Relaxed surfaces of Mg3B2O6 (Pnnm)

Miller indices refer to the conventional cell with roughly a = 4.5 Å, b = 5.4 Å, c = 8.4 Å. A slab's termination, or an adsorbate's site, needn't be the most stable one. Unless it was free, the lattice is the bulk crystal's, which may come from another functional.

A (011) slab (12 B, 18 Mg and 36 O atoms), relaxed in r2SCAN+rVV10:
66
Lattice="4.4916 0 0 0 9.9584 0 0 0 26.4767" pbc="T T F"
O 0.709 1.338 7.234
O 3.409 4.778 7.234
O 1.537 6.317 7.234
O 3.329 9.757 7.234
B 0.118 0.13 7.52
Mg 4.439 3.12 7.545
B 2.128 5.109 7.52
Mg 2.299 8.1 7.545
O 1.347 4.248 8.337
O 0.899 9.227 8.337
Mg 2.19 0.875 8.598
Mg 0.056 5.854 8.598
O 3.49 2.417 9.085
O 3.248 7.397 9.085
B 4.229 1.548 9.894
B 2.508 6.527 9.894
Mg 2.206 3.61 10.14
Mg 0.04 8.59 10.14
O 3.546 0.401 10.246
O 1.069 1.752 10.161
O 3.191 5.38 10.246
O 1.177 6.731 10.161
O 0.904 4.1 11.684
O 1.342 9.08 11.684
Mg 2.231 0.945 11.809
O 3.363 2.776 11.796
Mg 0.014 5.925 11.809
O 3.374 7.755 11.796
B 0.201 2.964 12.085
B 2.045 7.943 12.085
O 0.904 2.132 12.949
O 1.342 7.111 12.949
Mg 2.246 3.71 13.238
Mg 0 8.69 13.238
O 3.15 0.31 13.527
O 3.588 5.289 13.527
B 4.29 4.457 14.392
B 2.447 9.436 14.392
Mg 4.477 1.496 14.668
O 1.128 4.645 14.68
Mg 2.26 6.475 14.668
O 1.117 9.624 14.68
O 3.588 3.32 14.793
O 3.15 8.299 14.793
O 1.3 2.041 16.231
O 0.945 7.02 16.231
O 3.315 0.689 16.316
Mg 2.286 3.81 16.337
O 3.423 5.668 16.316
Mg 4.452 8.79 16.337
B 1.983 0.894 16.583
B 0.263 5.873 16.583
O 1.244 0.024 17.392
O 1.002 5.003 17.392
Mg 4.435 1.566 17.878
Mg 2.302 6.545 17.878
O 3.144 3.172 18.139
O 3.593 8.152 18.139
Mg 0.053 4.3 18.932
Mg 2.193 9.279 18.932
B 2.364 2.312 18.957
B 4.374 7.291 18.957
O 2.955 1.104 19.243
O 1.083 2.643 19.243
O 3.782 6.083 19.243
O 1.163 7.622 19.243
